Relaxed crystal structures

Be2TiO4 (Cmmm), relaxed in r2SCAN:
{"group": "Cmmm", "cell": {"a": 7.731, "b": 5.321, "c": 2.83}, "sites": [["Ti", "2a", 0, 0, 0], ["Be", "4h", 0.3484, 0, 0.5], ["O", "4g", 0.2468, 0, 0], ["O", "4j", 0, 0.2632, 0.5]]}

Be3TiO5 (P21), relaxed in r2SCAN:
{"group": "P2_1", "cell": {"a": 2.767, "b": 4.39, "c": 12.151, "beta": 97.18}, "sites": [["Ti", "2a", 0.2723, 0, 0.1009], ["Be", "2a", 0.0914, 0.5912, 0.2789], ["Be", "2a", 0.675, 0.0998, 0.3366], ["Be", "2a", 0.7229, 0.5985, 0.4704], ["O", "2a", 0.7739, 0.243, 0.0367], ["O", "2a", 0.8571, 0.7466, 0.1568], ["O", "2a", 0.1591, 0.2243, 0.2698], ["O", "2a", 0.6365, 0.7203, 0.3428], ["O", "2a", 0.743, 0.2206, 0.4662]]}

TiGe2O6 (Cmmm), relaxed in r2SCAN:
{"group": "Cmmm", "cell": {"a": 6.364, "b": 19.016, "c": 2.884}, "sites": [["Ti", "4i", 0, 0.333, 0], ["Ge", "2a", 0, 0, 0], ["Ge", "2c", 0.5, 0, 0.5], ["Ge", "4j", 0, 0.1647, 0.5], ["O", "4g", 0.3063, 0, 0], ["O", "8p", 0.3099, 0.3353, 0], ["O", "4j", 0, 0.0637, 0.5], ["O", "4j", 0, 0.2654, 0.5], ["O", "4j", 0, 0.3999, 0.5]]}

Cu2MgTiO4 (P2/m), relaxed in r2SCAN:
{"group": "P2/m", "cell": {"a": 5.244, "b": 3.031, "c": 5.944, "beta": 107.16}, "sites": [["Mg", "1a", 0, 0, 0], ["Ti", "1e", 0.5, 0.5, 0], ["Cu", "1f", 0, 0.5, 0.5], ["Cu", "1g", 0.5, 0, 0.5], ["O", "2m", 0.4056, 0, 0.1792], ["O", "2n", 0.874, 0.5, 0.1782]]}
